Relaxed structures from a DFT study of Mg on Ga's site at the threading screw (c-type) dislocation in GaN (P63mc)

They can include metastable forms and reference structures, such as a clean host or a free molecule. Learned potentials proposed many of the starting structures, and made any amorphous part.

The defect in the dipole's cell (Ga335MgN336, charge +1), relaxed in r2SCAN:
672
Lattice="17.5781 -19.2567 2.5678 20.6375 19.2567 -2.5087 0 0 10.3674" pbc="T T T"
N 15.36 13.309 -1.373
N 16.956 10.539 -1.33
N 23.306 10.565 -1.302
N 24.89 13.329 -1.29
N 20.132 10.551 -1.239
N 18.535 13.313 -1.178
N 21.714 13.324 -1.155
N 23.288 16.091 -0.985
Ga 13.747 8.692 -0.911
Ga 26.516 8.734 -0.889
N 20.109 16.081 -0.936
Ga 15.336 11.451 -0.79
Ga 15.344 5.945 -0.656
Ga 24.909 6.002 -0.68
Ga 16.936 8.701 -0.679
Ga 23.321 8.732 -0.667
Ga 24.92 11.477 -0.731
Ga 20.131 8.714 -0.596
Ga 18.53 11.456 -0.611
Ga 21.724 11.469 -0.593
Ga 16.926 14.2 -0.557
Ga 18.54 5.96 -0.508
Ga 21.732 5.971 -0.514
Ga 20.122 14.208 -0.45
Ga 23.317 14.219 -0.505
Ga 23.34 3.228 -0.351
Ga 16.955 3.209 -0.327
Ga 20.149 3.219 -0.28
N 4.249 3.237 -0.246
Ga 18.516 16.946 -0.223
Ga 21.704 16.96 -0.216
Ga 12.198 0.458 0.021
Ga 15.386 0.463 -0.009
Ga 18.572 0.466 0.003
Ga 21.751 0.476 0.01
Ga 24.929 0.464 -0.021
N 32.806 3.194 0.035
N 7.496 3.226 0.061
N 9.264 0.385 0.236
Ga 2.636 2.285 0.238
Ga 23.377 -2.277 0.381
Ga 5.83 2.283 0.356
Ga 34.467 2.26 0.405
N 28.208 -3.239 0.499
Ga 13.824 -2.285 0.481
N 9.053 5.947 0.504
N 31.228 5.952 0.488
Ga 26.552 -2.249 0.609
Ga 31.255 2.203 0.679
N 29.588 3.159 0.67
N 10.62 8.703 0.7
N 29.656 8.725 0.738
Ga 24.97 -5.032 0.785
N 8.945 -3.147 0.776
N 10.741 3.211 0.808
N 7.426 -5.925 0.919
Ga 12.242 -5.023 0.908
Ga 10.633 -2.245 0.938
Ga 9.052 2.381 0.874
Ga 7.395 5.027 0.875
Ga 32.871 5.014 0.86
N 28.07 5.952 0.93
N 12.222 5.943 0.974
N 13.79 8.701 1.044
Ga 10.649 -7.767 1.142
Ga 26.558 -7.802 1.085
N 26.485 8.726 1.067
Ga 28.124 -5.041 1.202
N 31.34 -3.156 1.188
N 29.317 -0.302 1.211
Ga 8.985 7.774 1.153
N 15.376 11.46 1.165
N 24.895 11.493 1.224
N 5.81 -3.166 1.317
N 26.515 3.156 1.33
Ga 29.708 5 1.317
N 15.372 5.921 1.301
N 24.903 5.951 1.274
N 16.958 8.694 1.276
N 23.31 8.719 1.287
N 18.545 11.466 1.342
Ga 9.06 -4.984 1.363
N 13.802 3.135 1.438
Ga 10.584 5.02 1.393
N 18.551 5.934 1.447
N 21.731 5.944 1.44
N 20.135 8.706 1.358
N 21.719 11.479 1.36
N 16.963 14.227 1.396
N 23.302 14.25 1.45
Ga 7.474 -7.768 1.498
Ga 29.733 -7.803 1.455
N 34.506 -3.173 1.54
Ga 29.652 -2.257 1.53
Ga 12.162 7.783 1.541
Ga 28.114 7.799 1.544
N 20.128 14.235 1.503
N 16.974 3.163 1.63
N 23.338 3.175 1.605
Ga 31.303 -5.043 1.704
N 7.162 -0.373 1.664
N 20.156 3.176 1.676
Ga 13.749 10.535 1.656
Ga 26.52 10.564 1.715
N 18.535 16.99 1.731
N 21.706 16.998 1.739
Ga 5.873 -5.032 1.785
N 4.165 -0.394 1.81
N 28.146 0.318 1.795
Ga 26.527 5.05 1.806
Ga 15.344 7.78 1.843
Ga 24.927 7.809 1.845
Ga 7.395 -2.255 1.889
N 1.027 -0.414 1.862
N 32.913 -0.397 1.889
N 36.082 -0.421 1.936
N 15.414 0.391 1.947
N 24.975 0.389 1.947
Ga 28.122 2.269 1.918
Ga 13.751 5.024 1.87
Ga 16.94 10.532 1.899
Ga 23.329 10.558 1.927
Ga 15.347 13.274 1.855
Ga 24.925 13.316 1.938
N 12.251 0.286 1.976
N 18.589 0.414 1.958
N 21.774 0.418 1.967
Ga 18.539 7.791 1.999
Ga 21.734 7.801 2
Ga 20.134 10.544 1.991
Ga 12.231 2.216 2.054
Ga 16.949 5.039 2.097
Ga 23.335 5.052 2.078
Ga 18.534 13.284 2.051
Ga 21.728 13.299 2.074
Ga 4.248 -2.283 2.191
Ga 32.892 -2.317 2.18
N 2.62 2.348 2.194
Ga 20.143 5.048 2.16
Ga 23.32 16.053 2.242
N 15.397 -16.034 2.32
N 18.61 -16.027 2.259
N 17.015 -2.341 2.277
N 20.206 -2.332 2.26
N 23.406 -2.334 2.34
Ga 8.806 0.341 2.311
Ga 15.381 2.284 2.316
Ga 24.934 2.291 2.263
N 5.806 2.377 2.305
Ga 20.124 16.036 2.292
N 13.835 -2.365 2.433
Ga 18.563 2.296 2.394
Ga 21.75 2.302 2.39
N 34.449 2.333 2.367
N 17 -13.294 2.509
N 20.212 -13.289 2.514
N 18.611 -5.076 2.484
N 21.809 -5.071 2.534
N 18.607 -10.554 2.609
N 17.008 -7.818 2.631
N 20.211 -7.813 2.618
N 15.416 -5.084 2.584
N 26.629 -2.369 2.597
Ga 2.607 0.459 2.596
Ga 5.719 0.471 2.587
N 13.788 -13.299 2.665
N 23.426 -13.293 2.694
N 15.401 -10.558 2.688
N 21.815 -10.552 2.686
N 25.005 -5.065 2.741
Ga 17.005 -0.457 2.698
Ga 20.18 -0.451 2.699
Ga 23.363 -0.444 2.723
Ga 34.534 0.438 2.712
Ga 37.673 0.45 2.68
N 31.238 2.36 2.674
Ga 17.021 -16.977 2.813
N 13.81 -7.82 2.797
N 23.412 -7.809 2.757
Ga 13.845 -0.463 2.752
Ga 26.556 -0.472 2.752
Ga 31.548 0.534 2.818
N 8.966 2.267 2.829
N 7.423 5.057 2.828
N 32.844 5.068 2.816
N 25.017 -10.553 2.919
N 12.197 -10.544 2.915
N 12.229 -5.094 2.86
N 10.677 -2.425 2.898
N 26.604 -7.795 3.042
Ga 18.612 -3.206 2.977
Ga 21.794 -3.199 3.013
Ga 4.206 3.21 2.98
Ga 15.42 -14.228 3.135
Ga 18.609 -14.224 3.066
N 10.607 -7.775 3.1
Ga 15.441 -3.213 3.066
Ga 10.717 -0.538 3.107
N 9.032 7.764 3.11
Ga 21.795 -14.223 3.151
Ga 17.016 -11.473 3.242
Ga 20.202 -11.47 3.243
Ga 17.024 -5.965 3.204
Ga 20.204 -5.958 3.182
N 28.205 -5.037 3.164
Ga 24.983 -3.187 3.188
Ga 32.887 3.203 3.24
Ga 15.428 -8.722 3.344
Ga 18.611 -8.717 3.258
Ga 21.794 -8.714 3.325
Ga 23.384 -5.954 3.312
N 9.007 -4.994 3.324
Ga 7.38 3.176 3.273
N 29.635 5.017 3.279
Ga 13.827 -11.472 3.393
Ga 23.385 -11.472 3.405
N 29.782 -7.791 3.412
Ga 13.851 -5.976 3.384
Ga 12.3 -3.243 3.364
N 10.628 4.968 3.354
Ga 24.974 -8.715 3.541
N 7.43 -7.758 3.456
N 29.888 -2.306 3.465
N 12.204 7.751 3.498
N 28.067 7.79 3.501
Ga 12.237 -8.706 3.573
Ga 26.554 -5.949 3.613
N 13.786 10.53 3.611
Ga 10.648 -11.471 3.686
Ga 10.653 -5.935 3.727
N 5.84 -4.983 3.744
N 31.384 -5.039 3.657
Ga 28.171 -3.2 3.712
Ga 8.98 5.921 3.728
Ga 31.288 5.946 3.708
N 26.484 10.562 3.671
N 7.425 -2.175 3.848
N 27.948 2.249 3.841
N 13.796 4.984 3.827
N 26.458 5.041 3.76
N 15.374 7.764 3.798
N 24.892 7.803 3.799
N 15.361 13.316 3.807
Ga 9.061 -8.696 3.902
Ga 28.147 -8.718 3.875
Ga 29.624 3.215 3.917
Ga 10.571 8.694 3.927
N 16.955 10.542 3.852
N 20.131 10.553 3.945
N 23.307 10.563 3.881
N 24.89 13.327 3.894
Ga 29.733 -5.968 4.05
Ga 9.078 -3.167 3.98
N 12.243 2.174 3.999
Ga 10.566 3.134 4.001
N 23.303 5.031 4.031
N 18.548 7.781 3.952
N 21.721 7.792 3.953
Ga 29.699 8.72 3.964
N 18.533 13.317 4.006
N 21.713 13.324 4.029
Ga 7.475 -5.931 4.146
N 32.968 -2.269 4.134
N 4.25 -2.236 4.147
N 16.966 5.01 4.052
N 20.137 5.024 4.113
N 24.864 2.263 4.216
Ga 12.154 5.927 4.201
Ga 28.099 5.973 4.158
N 20.104 16.084 4.248
N 23.286 16.091 4.199
N 15.384 2.244 4.27
N 18.558 2.261 4.348
N 21.725 2.268 4.344
Ga 13.747 8.695 4.272
Ga 26.516 8.729 4.294
Ga 31.34 -3.261 4.414
Ga 15.336 11.456 4.392
Ga 5.894 -3.178 4.542
Ga 29.816 -0.705 4.479
N 2.644 0.498 4.548
N 5.847 0.532 4.519
Ga 15.343 5.946 4.527
Ga 24.911 5.991 4.5
Ga 16.936 8.703 4.504
Ga 23.322 8.728 4.516
Ga 24.92 11.475 4.452
N 37.676 0.488 4.634
Ga 26.464 3.266 4.563
Ga 20.13 8.715 4.588
Ga 18.529 11.458 4.572
Ga 21.725 11.469 4.59
Ga 16.924 14.207 4.627
N 13.777 -0.512 4.708
N 16.978 -0.494 4.653
N 20.16 -0.488 4.653
N 23.319 -0.489 4.677
N 26.424 -0.491 4.713
N 31.352 0.391 4.722
N 34.508 0.481 4.666
Ga 13.743 3.196 4.661
Ga 18.538 5.962 4.675
Ga 21.728 5.974 4.669
Ga 20.121 14.21 4.733
Ga 23.317 14.219 4.678
N 17.007 -16.922 4.77
Ga 34.516 -3.24 4.766
Ga 23.318 3.234 4.834
N 18.598 -3.232 4.932
Ga 7.507 -0.406 4.903
Ga 27.984 0.541 4.942
N 4.249 3.237 4.937
Ga 16.952 3.209 4.856
Ga 20.14 3.221 4.904
N 18.604 -14.178 5.02
N 15.391 -3.236 5.022
N 21.803 -3.23 4.97
Ga 4.26 -0.453 5.044
Ga 18.51 16.952 4.961
Ga 21.701 16.96 4.968
N 15.404 -14.185 5.091
N 21.802 -14.17 5.104
N 20.21 -5.97 5.136
N 25.015 -3.226 5.149
Ga 1.063 -0.466 5.093
Ga 32.957 -0.534 5.144
N 10.464 -0.409 5.088
N 17.004 -11.447 5.195
N 20.207 -11.442 5.196
N 18.608 -8.708 5.211
N 17.003 -5.972 5.158
Ga 36.104 -0.482 5.169
Ga 12.197 0.458 5.204
Ga 15.384 0.463 5.175
Ga 18.567 0.466 5.186
Ga 21.738 0.475 5.193
Ga 24.881 0.499 5.171
N 7.496 3.226 5.244
N 32.826 3.223 5.201
N 13.801 -11.449 5.348
N 15.402 -8.71 5.298
N 21.814 -8.709 5.279
N 13.794 -5.966 5.34
N 23.418 -5.97 5.269
N 12.165 -3.209 5.327
N 23.411 -11.452 5.359
N 9.263 0.384 5.42
Ga 2.637 2.285 5.422
Ga 15.429 -16.059 5.546
Ga 18.608 -16.052 5.487
N 12.196 -8.705 5.529
N 25.017 -8.72 5.497
Ga 17.005 -2.288 5.506
Ga 20.191 -2.284 5.487
Ga 5.83 2.282 5.54
N 10.605 -11.469 5.643
N 26.621 -5.957 5.571
Ga 23.376 -2.274 5.566
Ga 34.474 2.266 5.591
Ga 17.015 -13.303 5.738
Ga 20.197 -13.298 5.744
N 10.588 -5.937 5.686
Ga 18.608 -5.039 5.714
N 28.267 -3.162 5.677
Ga 13.823 -2.286 5.665
N 9.053 5.946 5.688
N 31.234 5.967 5.666
Ga 18.608 -10.547 5.839
N 28.197 -8.729 5.832
Ga 20.202 -7.792 5.848
Ga 15.424 -5.041 5.814
Ga 21.793 -5.036 5.763
Ga 26.554 -2.257 5.807
N 29.585 3.224 5.849
Ga 13.835 -13.302 5.888
Ga 23.379 -13.305 5.92
Ga 15.424 -10.548 5.917
Ga 21.793 -10.548 5.915
N 9.017 -8.702 5.858
Ga 17.017 -7.794 5.862
Ga 31.281 2.34 5.913
N 10.619 8.7 5.883
N 29.654 8.73 5.921
Ga 13.831 -7.792 6.026
Ga 23.387 -7.793 5.986
N 29.786 -5.954 6.004
Ga 24.972 -5.027 5.971
N 8.945 -3.148 5.96
N 10.74 3.21 5.992
Ga 24.978 -10.559 6.146
Ga 12.237 -10.545 6.141
N 7.426 -5.927 6.103
Ga 12.241 -5.024 6.092
Ga 10.632 -2.246 6.122
Ga 9.052 2.38 6.057
Ga 7.395 5.027 6.058
Ga 32.883 5.04 6.051
N 28.059 5.969 6.112
N 12.222 5.942 6.157
N 13.79 8.697 6.228
N 26.48 8.733 6.25
Ga 10.648 -7.77 6.326
Ga 26.564 -7.789 6.268
Ga 8.984 7.772 6.336
N 15.382 11.448 6.347
Ga 28.144 -5.003 6.376
N 31.325 -3.132 6.37
N 24.893 11.496 6.407
Ga 9.06 -4.986 6.547
N 5.809 -3.166 6.501
N 26.46 3.198 6.502
Ga 29.71 5.054 6.509
N 15.371 5.919 6.484
N 24.891 5.965 6.454
N 16.959 8.69 6.459
N 20.133 8.706 6.542
N 23.306 8.724 6.469
N 18.546 11.465 6.526
N 21.718 11.481 6.543
Ga 29.733 -7.796 6.639
N 13.801 3.134 6.622
Ga 10.583 5.019 6.576
N 18.55 5.933 6.63
N 21.727 5.946 6.624
N 16.965 14.225 6.581
N 23.302 14.251 6.633
Ga 7.474 -7.771 6.682
N 34.497 -3.164 6.724
Ga 12.162 7.781 6.724
Ga 28.11 7.813 6.728
N 20.129 14.235 6.686
Ga 29.688 -2.187 6.843
N 7.161 -0.374 6.848
N 16.972 3.163 6.814
N 23.329 3.178 6.792
Ga 13.751 10.531 6.838
Ga 31.306 -5.03 6.88
N 20.152 3.176 6.86
Ga 26.518 10.569 6.899
N 18.538 16.99 6.914
N 21.707 16.998 6.922
Ga 5.872 -5.033 6.969
N 1.02 -0.413 7.047
N 4.162 -0.394 6.994
N 28.168 0.398 6.961
Ga 28.1 2.356 7.011
Ga 26.513 5.074 6.992
Ga 15.344 7.779 7.027
Ga 24.921 7.818 7.029
Ga 15.357 13.255 7.039
Ga 7.394 -2.255 7.073
N 32.86 -0.374 7.095
N 36.06 -0.414 7.125
N 15.413 0.391 7.131
N 18.588 0.414 7.143
N 24.967 0.405 7.134
Ga 13.751 5.023 7.053
Ga 16.943 10.526 7.083
Ga 23.327 10.562 7.111
Ga 24.925 13.318 7.122
N 12.25 0.286 7.16
N 21.772 0.419 7.151
Ga 12.23 2.215 7.238
Ga 18.54 7.789 7.182
Ga 21.733 7.803 7.184
Ga 20.134 10.544 7.175
Ga 18.537 13.283 7.234
Ga 16.948 5.038 7.281
Ga 20.141 5.048 7.344
Ga 23.332 5.057 7.262
Ga 21.729 13.3 7.257
N 18.612 -16.026 7.442
Ga 4.247 -2.283 7.375
N 20.206 -2.331 7.443
Ga 32.886 -2.299 7.373
N 29.399 -0.239 7.431
N 2.619 2.347 7.377
Ga 23.32 16.054 7.425
N 15.401 -16.031 7.503
N 17.015 -2.34 7.461
N 23.408 -2.331 7.524
Ga 8.805 0.34 7.494
Ga 15.381 2.284 7.5
Ga 24.931 2.307 7.459
N 34.447 2.341 7.548
N 5.805 2.376 7.489
Ga 20.126 16.036 7.475
N 13.835 -2.365 7.617
Ga 18.562 2.296 7.579
Ga 21.747 2.303 7.574
N 17.003 -13.292 7.693
N 20.212 -13.289 7.698
N 18.611 -5.075 7.668
N 21.809 -5.07 7.717
N 13.795 -13.29 7.845
N 18.608 -10.553 7.792
N 17.009 -7.816 7.815
N 20.211 -7.812 7.801
N 15.417 -5.083 7.767
N 26.64 -2.364 7.772
Ga 2.603 0.458 7.78
Ga 5.718 0.47 7.771
N 23.426 -13.294 7.877
N 15.404 -10.554 7.871
N 21.815 -10.552 7.87
N 23.411 -7.809 7.941
N 25.005 -5.062 7.926
Ga 13.845 -0.462 7.936
Ga 17.004 -0.457 7.882
Ga 20.179 -0.45 7.884
Ga 23.362 -0.44 7.908
Ga 34.485 0.445 7.897
Ga 31.327 0.547 7.897
Ga 37.66 0.45 7.864
N 31.248 2.432 7.863
Ga 17.024 -16.976 7.998
N 13.811 -7.818 7.98
N 12.23 -5.094 8.044
Ga 26.549 -0.448 7.952
N 8.966 2.266 8.013
N 7.423 5.056 8.012
N 32.855 5.078 8.006
N 25.016 -10.556 8.102
N 12.2 -10.538 8.097
N 10.677 -2.425 8.081
Ga 18.611 -14.223 8.25
N 26.601 -7.805 8.223
Ga 15.442 -3.213 8.25
Ga 18.612 -3.206 8.16
Ga 21.796 -3.198 8.196
Ga 4.205 3.209 8.164
Ga 15.424 -14.225 8.32
Ga 21.795 -14.224 8.334
N 10.607 -7.773 8.283
N 28.2 -5.065 8.332
Ga 10.717 -0.538 8.291
N 9.031 7.761 8.294
Ga 17.017 -11.472 8.425
Ga 20.202 -11.47 8.427
Ga 18.612 -8.716 8.442
Ga 17.025 -5.964 8.387
Ga 20.204 -5.958 8.366
Ga 24.988 -3.181 8.373
Ga 32.897 3.206 8.444
Ga 15.43 -8.72 8.527
Ga 21.794 -8.714 8.508
Ga 23.383 -5.953 8.496
N 9.007 -4.993 8.507
Ga 12.3 -3.242 8.547
Ga 7.379 3.175 8.457
N 10.628 4.967 8.538
N 29.655 5.074 8.464
Ga 13.831 -11.464 8.577
Ga 23.384 -11.473 8.588
N 7.429 -7.756 8.639
N 29.781 -7.8 8.596
Ga 13.851 -5.975 8.567
Ga 24.971 -8.72 8.724
N 12.204 7.749 8.682
N 28.068 7.807 8.684
Ga 12.238 -8.701 8.756
Ga 26.549 -5.963 8.792
N 31.4 -5.076 8.832
N 29.899 -2.435 8.781
N 13.787 10.526 8.794
Ga 10.652 -11.457 8.869
Ga 10.653 -5.933 8.91
N 5.84 -4.982 8.927
Ga 28.152 -3.254 8.921
N 28.007 2.392 8.904
N 26.457 5.08 8.945
Ga 8.98 5.919 8.912
Ga 31.306 5.969 8.896
N 26.483 10.567 8.855
N 7.425 -2.174 9.032
N 13.797 4.983 9.011
N 15.375 7.762 8.982
N 24.889 7.813 8.983
Ga 9.061 -8.691 9.086
Ga 28.145 -8.722 9.059
Ga 29.665 3.263 9.068
N 18.549 7.779 9.136
N 21.722 7.791 9.137
Ga 10.57 8.69 9.111
Ga 29.703 8.728 9.148
Ga 29.737 -5.977 9.231
Ga 9.078 -3.166 9.164
N 12.244 2.173 9.183
Ga 10.567 3.133 9.185
N 16.967 5.009 9.236
N 23.309 5.03 9.216
Ga 7.475 -5.93 9.33
N 32.973 -2.275 9.32
N 4.25 -2.236 9.331
N 20.14 5.023 9.297
Ga 28.11 5.991 9.341
N 24.911 2.27 9.414
Ga 12.154 5.926 9.385
N 15.386 2.244 9.454
N 18.564 2.261 9.533
N 21.739 2.269 9.528
Ga 31.384 -3.32 9.624
Ga 29.786 -0.706 9.562
Ga 5.894 -3.178 9.726
N 2.643 0.498 9.732
N 5.847 0.532 9.703
Ga 26.515 3.306 9.723
N 16.981 -0.494 9.837
N 20.168 -0.486 9.838
N 31.33 0.418 9.837
N 34.495 0.478 9.849
N 37.672 0.488 9.817
Ga 13.745 3.195 9.845
Ga 34.523 -3.239 9.95
N 13.778 -0.511 9.892
N 23.336 -0.487 9.862
N 26.483 -0.531 9.88
N 17.007 -16.921 9.954
N 18.599 -3.23 10.115
Ga 7.507 -0.406 10.086
N 18.605 -14.179 10.204
N 15.392 -3.235 10.206
N 21.802 -3.229 10.153
Ga 4.259 -0.452 10.227
Mg 27.874 0.825 10.169
N 15.407 -14.184 10.274
N 21.801 -14.171 10.287
N 17.004 -5.97 10.342
N 20.209 -5.969 10.32
N 25.01 -3.233 10.333
Ga 1.061 -0.465 10.274
Ga 32.913 -0.517 10.279
Ga 36.095 -0.482 10.344
N 10.465 -0.408 10.272
N 17.006 -11.446 10.379
N 20.207 -11.443 10.38
N 18.608 -8.708 10.395
N 23.41 -11.455 10.542
N 13.806 -11.443 10.532
N 15.404 -8.707 10.482
N 21.812 -8.711 10.462
N 13.795 -5.964 10.524
N 23.414 -5.973 10.452
N 12.166 -3.208 10.511
Ga 15.427 -16.059 10.729
Ga 18.607 -16.052 10.67
N 12.199 -8.699 10.712
N 25.011 -8.728 10.68
Ga 17.006 -2.287 10.69
Ga 20.192 -2.283 10.671
N 10.614 -11.451 10.826
N 26.607 -5.981 10.751
Ga 17.017 -13.303 10.922
Ga 20.197 -13.299 10.927
N 10.588 -5.934 10.87
Ga 18.608 -5.038 10.898
Ga 21.793 -5.036 10.947
Ga 18.608 -10.547 11.023
N 9.018 -8.696 11.042
N 28.195 -8.735 11.016
Ga 17.018 -7.793 11.046
Ga 20.202 -7.792 11.032
Ga 15.425 -5.039 10.998
Ga 13.842 -13.296 11.075
Ga 23.378 -13.307 11.104
Ga 15.427 -10.546 11.102
Ga 21.792 -10.549 11.099
Ga 13.834 -7.789 11.211
Ga 23.385 -7.796 11.17
N 29.782 -5.964 11.189
Ga 24.976 -10.563 11.33
Ga 12.244 -10.536 11.326
